Relaxed structures from a DFT study of these cases:
- W on Si's site in Ni2Si (Pnma)
- W on Ni's site in Ni2Si (Pnma)

They can include metastable forms and reference structures, such as a clean host or a free molecule. Learned potentials proposed many of the starting structures, and made any amorphous part.

A periodic cell (Ni128Si63W), relaxed in r2SCAN:
192
Lattice="0 0 -14.0234 -9.8574 -7.398 -7.0117 -9.8574 7.398 7.0117" pbc="T T T"
Ni -10.692 -6.463 -17.959
Ni -9.013 -4.614 -17.115
Si -11.285 -4.618 -16.735
Si -6.334 -4.617 -16.732
Ni -12.534 -2.774 -16.084
Ni -7.588 -2.774 -16.099
Ni -10.06 -6.442 -15.481
Ni -15.005 -2.774 -15.469
Ni -10.062 -2.774 -15.474
Ni -5.133 -2.774 -15.47
Si -8.806 -4.612 -14.835
Si -13.762 -0.933 -14.83
Si -8.806 -0.937 -14.835
Si -3.902 -0.921 -14.818
Ni -11.489 -4.608 -14.452
Ni -11.489 -0.94 -14.452
Ni -6.535 -4.618 -14.445
Ni -16.411 -0.928 -14.443
Ni -6.535 -0.931 -14.445
Ni -1.628 -0.915 -14.435
Ni -13.166 -2.774 -13.603
Ni -8.219 -2.774 -13.609
Si -10.906 -6.432 -13.225
Si -15.825 -2.774 -13.218
Si -10.89 -2.774 -13.221
Si -5.946 -2.774 -13.215
Ni -9.638 -4.614 -12.583
Ni -14.58 -0.931 -12.576
Ni -9.638 -0.935 -12.583
Ni -4.721 -0.915 -12.568
Ni -12.111 -4.614 -11.961
Ni -7.172 -4.606 -11.96
Ni -17.044 -0.926 -11.967
Ni -12.111 -0.934 -11.961
Ni -7.172 -0.942 -11.96
Ni -2.265 -0.908 -11.974
Si -13.366 -2.774 -11.319
Si -8.426 -2.774 -11.322
Si -18.275 0.934 -11.318
Si -13.359 0.908 -11.318
Si -8.388 0.909 -11.299
Si -3.512 0.93 -11.325
Ni -10.694 -6.451 -10.929
Ni -15.638 -2.774 -10.935
Ni -10.694 -2.774 -10.937
Ni -5.749 -2.774 -10.93
Ni -15.629 0.924 -10.936
Ni -10.694 0.902 -10.929
Ni -5.786 0.927 -10.936
Ni -9.006 -4.615 -10.093
Ni -13.961 -0.933 -10.094
Ni -9.006 -0.934 -10.093
Ni -4.08 -0.92 -10.097
Ni -13.911 2.77 -10.099
Ni -9.037 2.773 -10.075
Ni -4.093 2.778 -10.101
Si -1.437 -0.918 -9.756
Si -11.279 -4.613 -9.711
Si -6.355 -4.624 -9.712
Si -16.236 -0.921 -9.715
Si -11.279 -0.935 -9.711
Si -6.355 -0.924 -9.712
Si -11.318 2.748 -9.696
Si -6.367 2.778 -9.715
Ni -12.534 -2.774 -9.074
Ni -7.594 -2.774 -9.069
Ni -17.454 0.945 -9.07
Ni -12.534 0.901 -9.07
Ni -7.602 0.921 -9.062
Ni -2.681 0.945 -9.088
Ni -7.614 4.624 -9.086
Ni -12.534 4.624 -9.023
Ni -10.065 -6.468 -8.452
Ni -15.007 -2.774 -8.457
Ni -10.063 -2.774 -8.452
Ni -5.139 -2.774 -8.459
Ni -14.997 0.92 -8.458
Ni -10.065 0.92 -8.452
Ni -5.144 0.936 -8.464
Ni -10.067 4.624 -8.433
Si -8.813 -4.622 -7.812
Si -13.759 -0.928 -7.814
Si -8.813 -0.927 -7.812
Si -3.933 -0.918 -7.812
Si -13.759 2.77 -7.806
Si -8.826 2.774 -7.801
Si -3.904 2.782 -7.819
Si -8.826 6.473 -7.801
Ni -1.665 -0.844 -7.484
Ni -11.485 -4.619 -7.433
Ni -6.536 -4.624 -7.424
Ni -16.432 -0.922 -7.433
Ni -11.485 -0.93 -7.433
Ni -6.536 -0.924 -7.424
Ni -11.485 2.764 -7.424
Ni -6.554 2.777 -7.431
Ni -13.177 -2.774 -6.592
Ni -8.22 -2.774 -6.593
Ni -18.079 0.949 -6.603
Ni -13.167 0.919 -6.594
Ni -8.231 0.923 -6.587
Ni -3.323 0.94 -6.596
Ni -13.182 4.624 -6.574
Ni -8.239 4.624 -6.579
Si -10.891 -6.466 -6.213
Si -15.802 -2.774 -6.212
Si -10.899 -2.774 -6.212
Si -5.949 -2.774 -6.201
Si -15.823 0.923 -6.211
Si -10.891 0.917 -6.213
Si -5.957 0.927 -6.208
Si -10.901 4.624 -6.229
Ni -9.645 -4.617 -5.572
Ni -14.582 -0.919 -5.567
Ni -9.645 -0.931 -5.572
Ni -4.709 -0.914 -5.551
Ni -14.578 2.765 -5.557
Ni -9.653 2.771 -5.564
Ni -4.722 2.781 -5.564
Ni -9.653 6.476 -5.564
Ni -12.114 -4.625 -4.956
Ni -12.114 -0.924 -4.956
Ni -2.218 -0.903 -4.978
Ni -12.122 2.758 -4.962
Ni -7.187 2.776 -4.955
Ni -7.176 -4.614 -4.943
Ni -17.043 -0.957 -4.938
Ni -7.176 -0.935 -4.943
Si -13.346 -2.774 -4.308
Si -8.43 -2.774 -4.317
Si -18.245 0.94 -4.288
Si -13.369 0.919 -4.314
Si -8.418 0.915 -4.307
Si -3.502 0.942 -4.306
Si -13.332 4.624 -4.289
Si -8.436 4.624 -4.287
Ni -10.721 4.624 -3.971
Ni -15.608 -2.774 -3.926
Ni -10.704 -2.774 -3.932
Ni -5.707 -2.774 -3.931
Ni -15.643 0.923 -3.925
Ni -10.692 0.914 -3.936
Ni -5.771 0.926 -3.924
Ni -13.95 -0.929 -3.09
Ni -9.013 -0.935 -3.091
Ni -4.054 -0.921 -3.088
Ni -13.937 2.77 -3.086
Ni -9 2.753 -3.084
Ni -4.104 2.783 -3.082
Ni -9 6.495 -3.084
Si -16.225 -0.929 -2.704
Si -11.285 -0.931 -2.712
Si -6.334 -0.931 -2.708
Si -1.46 -0.898 -2.685
Si -11.294 2.767 -2.744
Si -6.378 2.771 -2.704
Ni -17.46 0.928 -2.05
Ni -12.538 0.904 -2.076
Ni -7.597 0.905 -2.058
Ni -2.677 0.948 -2.058
Ni -7.602 4.624 -2.057
Ni -12.522 4.624 -2.033
Ni -10.053 4.624 -1.599
Ni -15.001 0.913 -1.452
Ni -10.06 0.894 -1.458
Ni -5.14 0.929 -1.447
Si -13.79 2.768 -0.8
Si -8.894 2.778 -0.769
Si -3.902 2.777 -0.802
Si -8.894 6.47 -0.769
Ni -11.522 2.693 -0.472
Ni -6.575 2.771 -0.422
Ni -18.089 0.927 0.425
Ni -13.18 0.91 0.415
Ni -8.222 0.901 0.409
Ni -3.31 0.93 0.418
Ni -13.18 4.624 0.42
Ni -8.225 4.624 0.404
W -10.731 4.624 0.732
Si -15.814 0.922 0.804
Si -10.906 0.883 0.799
Si -5.966 0.927 0.801
Ni -4.725 2.768 1.445
Ni -9.62 2.642 1.517
Ni -14.566 2.764 1.46
Ni -9.62 6.605 1.517
Ni -12.075 2.753 2.033
Ni -7.186 2.807 2.073
Si -13.263 4.624 2.712
Si -8.514 4.624 2.683
Ni -10.765 4.624 3.167
Ni -9.037 6.475 3.948

A periodic cell (Ni127Si64W), relaxed in r2SCAN:
192
Lattice="0 0 -14.0234 -9.8574 -7.398 -7.0117 -9.8574 7.398 7.0117" pbc="T T T"
Ni -10.689 -6.48 -17.951
Ni -9.015 -4.629 -17.121
Si -11.282 -4.628 -16.727
Si -6.384 -4.627 -16.733
Ni -12.51 -2.774 -16.083
Ni -7.624 -2.774 -16.093
Ni -10.069 -6.474 -15.473
Ni -14.944 -2.774 -15.519
Ni -10.066 -2.774 -15.471
Ni -5.197 -2.774 -15.5
Si -8.83 -4.624 -14.831
Si -18.477 -0.892 -14.821
Si -13.739 -0.915 -14.827
Si -8.83 -0.924 -14.831
Si -4.01 -0.905 -14.824
Ni -11.47 -4.626 -14.437
Ni -6.553 -4.632 -14.44
Ni -16.257 -0.908 -14.439
Ni -11.47 -0.923 -14.437
Ni -6.553 -0.916 -14.44
Ni -1.796 -0.888 -14.417
Ni -13.158 -2.774 -13.608
Ni -8.229 -2.774 -13.609
Si -10.881 -6.47 -13.206
Si -15.675 -2.774 -13.235
Si -10.883 -2.774 -13.216
Si -5.962 -2.774 -13.22
Ni -9.639 -4.62 -12.577
Ni -14.537 -0.899 -12.555
Ni -9.639 -0.928 -12.577
Ni -4.739 -0.909 -12.544
Ni -12.094 -4.62 -11.951
Ni -7.19 -4.629 -11.963
Ni -17.021 -0.914 -11.982
Ni -12.094 -0.929 -11.951
Ni -7.19 -0.92 -11.963
Ni -2.264 -0.921 -11.926
Si -13.348 -2.774 -11.318
Si -8.423 -2.774 -11.32
Si -18.286 0.915 -11.334
Si -13.354 0.915 -11.317
Si -8.433 0.928 -11.327
Si -3.506 0.927 -11.31
Ni -10.699 -6.472 -10.914
Ni -15.63 -2.774 -10.944
Ni -10.691 -2.774 -10.929
Ni -5.777 -2.774 -10.937
Ni -15.634 0.925 -10.94
Ni -10.699 0.923 -10.914
Ni -5.775 0.925 -10.938
Ni -9.012 -4.63 -10.096
Ni -13.956 -0.937 -10.092
Ni -9.012 -0.919 -10.096
Ni -4.084 -0.929 -10.081
Ni -13.966 2.756 -10.106
Ni -9.004 2.775 -10.091
Ni -4.068 2.771 -10.099
Si -11.277 -4.625 -9.701
Si -6.356 -4.617 -9.722
Si -16.233 -0.929 -9.724
Si -11.277 -0.923 -9.701
Si -6.356 -0.932 -9.722
Si -1.422 -0.925 -9.698
Si -11.319 2.762 -9.699
Si -6.345 2.77 -9.731
Ni -12.53 -2.774 -9.066
Ni -7.607 -2.774 -9.073
Ni -17.476 0.918 -9.081
Ni -12.553 0.902 -9.072
Ni -7.587 0.915 -9.07
Ni -2.662 0.923 -9.071
Ni -12.622 4.624 -9.05
Ni -7.539 4.624 -9.09
Ni -15.008 -2.774 -8.452
Ni -10.069 -2.774 -8.456
Ni -5.138 -2.774 -8.452
Ni -15.024 0.89 -8.47
Ni -5.113 0.895 -8.477
Ni -10.067 -6.533 -8.412
Ni -10.067 0.984 -8.412
W -10.081 4.624 -8.367
Si -8.84 -4.637 -7.816
Si -13.753 -0.938 -7.813
Si -8.84 -0.911 -7.816
Si -3.88 -0.936 -7.805
Si -8.619 2.741 -7.809
Si -13.867 2.755 -7.813
Si -3.881 2.764 -7.815
Ni -11.477 -4.635 -7.427
Ni -6.556 -4.614 -7.441
Ni -16.427 -0.932 -7.433
Ni -11.477 -0.913 -7.427
Ni -6.556 -0.935 -7.441
Ni -1.611 -0.922 -7.421
Ni -11.653 2.738 -7.406
Ni -6.4 2.757 -7.427
Ni -13.154 -2.774 -6.586
Ni -8.257 -2.774 -6.601
Ni -18.097 0.924 -6.601
Ni -13.212 0.907 -6.585
Ni -8.195 0.907 -6.581
Ni -3.294 0.915 -6.592
Ni -13.3 4.624 -6.6
Ni -8.043 4.624 -6.56
Si -10.926 -6.489 -6.197
Si -15.839 -2.774 -6.212
Si -10.883 -2.774 -6.214
Si -5.986 -2.774 -6.212
Si -15.827 0.913 -6.208
Si -10.926 0.94 -6.197
Si -5.925 0.899 -6.21
Si -11.082 4.624 -6.109
Ni -9.655 2.822 -5.663
Ni -9.655 6.426 -5.663
Ni -9.651 -4.635 -5.569
Ni -14.583 -0.935 -5.562
Ni -9.651 -0.913 -5.569
Ni -4.717 -0.946 -5.571
Ni -4.68 2.748 -5.543
Ni -14.596 2.758 -5.532
Ni -12.11 -4.63 -4.951
Ni -7.184 -4.621 -4.96
Ni -12.11 -0.918 -4.951
Ni -7.184 -0.927 -4.96
Ni -2.266 -0.908 -4.951
Ni -7.163 2.763 -4.971
Ni -17.05 -0.932 -4.95
Ni -12.122 2.77 -4.914
Si -13.338 -2.774 -4.3
Si -8.435 -2.774 -4.319
Si -18.29 0.921 -4.315
Si -13.363 0.923 -4.299
Si -8.428 0.935 -4.322
Si -3.497 0.934 -4.305
Si -13.359 4.624 -4.297
Si -8.431 4.624 -4.338
Ni -15.606 -2.774 -3.945
Ni -10.704 -2.774 -3.928
Ni -5.776 -2.774 -3.935
Ni -15.633 0.925 -3.926
Ni -10.689 0.931 -3.928
Ni -5.777 0.924 -3.929
Ni -10.69 4.624 -3.894
Ni -13.925 -0.921 -3.087
Ni -9.015 -0.92 -3.097
Ni -4.109 -0.907 -3.094
Ni -13.941 2.778 -3.069
Ni -9.015 2.778 -3.118
Ni -4.098 2.786 -3.08
Ni -9.015 6.469 -3.118
Si -16.202 -0.921 -2.719
Si -11.282 -0.921 -2.704
Si -6.384 -0.922 -2.71
Si -1.462 -0.913 -2.687
Si -11.279 2.774 -2.687
Si -6.376 2.779 -2.713
Ni -17.444 0.935 -2.058
Ni -12.519 0.926 -2.06
Ni -7.619 0.931 -2.07
Ni -2.696 0.947 -2.061
Ni -7.616 4.624 -2.072
Ni -12.529 4.624 -2.045
Ni -14.97 0.955 -1.465
Ni -5.167 0.96 -1.459
Ni -10.069 0.925 -1.449
Ni -10.069 4.624 -1.441
Si -13.737 2.785 -0.793
Si -8.834 2.775 -0.813
Si -3.896 2.787 -0.802
Si -8.834 6.473 -0.813
Ni -11.469 2.771 -0.409
Ni -6.569 2.781 -0.421
Ni -18.052 0.943 0.431
Ni -13.152 0.935 0.42
Ni -8.24 0.925 0.411
Ni -3.354 0.943 0.427
Ni -13.144 4.624 0.432
Ni -8.254 4.624 0.422
Si -10.881 0.922 0.818
Si -5.969 0.936 0.803
Si -15.782 0.951 0.801
Si -10.877 4.624 0.806
Ni -14.574 2.796 1.441
Ni -9.652 2.772 1.45
Ni -4.726 2.785 1.449
Ni -9.652 6.476 1.45
Ni -12.123 2.758 2.061
Ni -7.193 2.781 2.062
Si -13.349 4.624 2.716
Si -8.461 4.624 2.72
Ni -10.753 4.624 3.097
Ni -9.004 6.472 3.932

A periodic cell (Ni127Si64W), relaxed in r2SCAN:
192
Lattice="0 0 -14.0234 -9.8574 -7.398 -7.0117 -9.8574 7.398 7.0117" pbc="T T T"
Ni -10.693 -6.46 -17.955
Ni -9.011 -4.618 -17.109
Si -11.283 -4.618 -16.729
Si -6.34 -4.618 -16.725
Ni -12.538 -2.774 -16.099
Ni -7.595 -2.774 -16.088
Ni -10.057 -6.451 -15.483
Ni -15.001 -2.774 -15.465
Ni -10.065 -2.774 -15.472
Ni -5.137 -2.774 -15.46
Si -8.814 -4.613 -14.83
Si -13.757 -0.929 -14.837
Si -8.814 -0.935 -14.83
Si -3.89 -0.922 -14.82
Ni -11.484 -4.611 -14.449
Ni -6.544 -4.622 -14.439
Ni -16.414 -0.918 -14.442
Ni -11.484 -0.938 -14.449
Ni -6.544 -0.927 -14.439
Ni -1.619 -0.911 -14.409
Ni -13.161 -2.774 -13.61
Ni -8.223 -2.774 -13.602
Si -10.9 -6.449 -13.233
Si -15.836 -2.774 -13.228
Si -10.89 -2.774 -13.218
Si -5.947 -2.774 -13.215
Ni -9.642 -4.619 -12.582
Ni -14.579 -0.936 -12.581
Ni -9.642 -0.93 -12.582
Ni -4.722 -0.921 -12.559
Ni -12.107 -4.616 -11.96
Ni -7.177 -4.613 -11.959
Ni -17.042 -0.924 -11.967
Ni -12.107 -0.932 -11.96
Ni -7.177 -0.935 -11.959
Ni -2.267 -0.911 -11.963
Si -13.361 -2.774 -11.328
Si -8.422 -2.774 -11.318
Si -18.275 0.935 -11.322
Si -13.358 0.908 -11.317
Si -8.419 0.907 -11.327
Si -3.507 0.932 -11.312
Ni -10.687 -6.456 -10.931
Ni -15.632 -2.774 -10.944
Ni -10.691 -2.774 -10.935
Ni -5.759 -2.774 -10.926
Ni -15.627 0.927 -10.939
Ni -10.687 0.908 -10.931
Ni -5.775 0.921 -10.932
Ni -9.009 -4.618 -10.095
Ni -13.956 -0.936 -10.103
Ni -9.009 -0.931 -10.095
Ni -4.078 -0.925 -10.08
Ni -8.997 2.749 -10.089
Ni -13.926 2.765 -10.101
Ni -4.116 2.782 -10.102
Si -1.432 -0.915 -9.753
Si -11.278 -4.615 -9.708
Si -6.353 -4.621 -9.711
Si -16.222 -0.922 -9.72
Si -11.278 -0.933 -9.708
Si -6.353 -0.928 -9.711
Si -11.324 2.7 -9.656
Si -6.387 2.77 -9.714
Ni -12.536 -2.774 -9.08
Ni -7.598 -2.774 -9.066
Ni -17.452 0.936 -9.078
Ni -12.549 0.888 -9.06
Ni -7.607 0.916 -9.062
Ni -2.673 0.942 -9.086
Ni -12.53 4.624 -9.01
Ni -7.602 4.624 -9.022
Ni -15.002 -2.774 -8.455
Ni -10.068 -2.774 -8.455
Ni -15.003 0.924 -8.452
Ni -5.137 0.919 -8.458
Ni -10.05 4.624 -8.465
Ni -10.077 -6.451 -8.434
Ni -5.124 -2.774 -8.44
Ni -10.077 0.903 -8.434
Si -8.817 -4.619 -7.81
Si -13.764 -0.929 -7.816
Si -8.817 -0.929 -7.81
Si -3.885 -0.928 -7.792
Si -13.747 2.772 -7.809
Si -8.836 2.763 -7.799
Si -3.899 2.779 -7.825
Si -8.836 6.484 -7.799
Ni -1.609 -0.886 -7.485
Ni -11.494 -4.61 -7.426
Ni -6.547 -4.622 -7.43
Ni -16.421 -0.928 -7.438
Ni -11.494 -0.938 -7.426
Ni -6.547 -0.927 -7.43
Ni -11.477 2.761 -7.398
Ni -6.557 2.768 -7.43
Ni -13.159 -2.774 -6.595
Ni -8.239 -2.774 -6.588
Ni -18.077 0.939 -6.605
Ni -13.187 0.915 -6.581
Ni -8.229 0.919 -6.585
Ni -3.322 0.941 -6.598
Ni -13.181 4.624 -6.571
Ni -8.251 4.624 -6.573
Si -10.91 -6.458 -6.202
Si -15.846 -2.774 -6.212
Si -10.89 -2.774 -6.205
Si -5.974 -2.774 -6.2
Si -15.805 0.922 -6.212
Si -10.91 0.909 -6.202
Si -5.953 0.921 -6.21
Si -10.894 4.624 -6.222
Ni -9.648 -4.624 -5.565
Ni -14.577 -0.945 -5.57
Ni -9.648 -0.925 -5.565
Ni -4.719 -0.937 -5.568
Ni -9.655 2.763 -5.56
Ni -4.722 2.785 -5.569
Ni -9.655 6.485 -5.56
Ni -14.579 2.77 -5.547
Ni -17.029 -0.89 -4.974
Ni -2.259 -0.831 -5.046
Ni -12.124 2.761 -4.951
Ni -7.185 2.773 -4.955
Ni -12.118 -4.616 -4.944
Ni -7.178 -4.612 -4.943
Ni -12.118 -0.932 -4.944
Ni -7.178 -0.937 -4.943
Si -13.381 -2.774 -4.314
Si -8.427 -2.774 -4.307
Si -18.277 0.942 -4.315
Si -13.365 0.917 -4.301
Si -8.418 0.915 -4.31
Si -3.5 0.941 -4.305
Si -13.341 4.624 -4.289
Si -8.429 4.624 -4.297
Ni -10.712 4.624 -3.959
Ni -15.667 -2.774 -3.921
Ni -10.696 -2.774 -3.928
Ni -5.728 -2.774 -3.923
Ni -15.633 0.928 -3.921
Ni -10.693 0.912 -3.932
Ni -5.77 0.922 -3.927
Ni -13.973 -0.932 -3.09
Ni -9.011 -0.93 -3.086
Ni -4.069 -0.916 -3.09
Ni -13.935 2.774 -3.069
Ni -9.004 2.76 -3.098
Ni -4.099 2.786 -3.091
Ni -9.004 6.488 -3.098
Si -16.244 -0.921 -2.702
Si -11.283 -0.931 -2.706
Si -6.34 -0.931 -2.702
Si -11.29 2.765 -2.742
Si -6.365 2.772 -2.709
Si -1.467 -0.851 -2.644
Ni -17.464 0.934 -2.05
Ni -12.53 0.908 -2.074
Ni -7.595 0.913 -2.066
Ni -7.594 4.624 -2.068
Ni -2.691 0.961 -2.048
Ni -12.516 4.624 -2.045
Ni -10.03 4.624 -1.571
Ni -10.057 0.903 -1.459
Ni -14.994 0.93 -1.446
Ni -5.146 0.925 -1.441
Si -13.742 2.777 -0.78
Si -8.834 2.767 -0.815
Si -3.906 2.778 -0.804
Si -8.834 6.48 -0.815
Ni -11.466 2.735 -0.473
Ni -6.564 2.778 -0.426
Ni -18.086 0.93 0.427
Ni -13.179 0.909 0.414
Ni -8.219 0.91 0.406
Ni -3.33 0.935 0.431
Ni -13.103 4.624 0.449
Ni -8.272 4.624 0.414
Si -10.777 4.624 0.54
Si -15.81 0.928 0.801
Si -10.9 0.9 0.79
Si -5.948 0.927 0.799
Ni -9.627 2.711 1.44
Ni -14.576 2.787 1.444
Ni -4.719 2.795 1.442
Ni -9.627 6.536 1.44
Ni -12.117 2.681 1.965
Ni -7.172 2.74 2.038
Si -13.307 4.624 2.731
Si -8.272 4.624 2.745
W -10.72 4.624 2.97
Ni -8.997 6.498 3.934
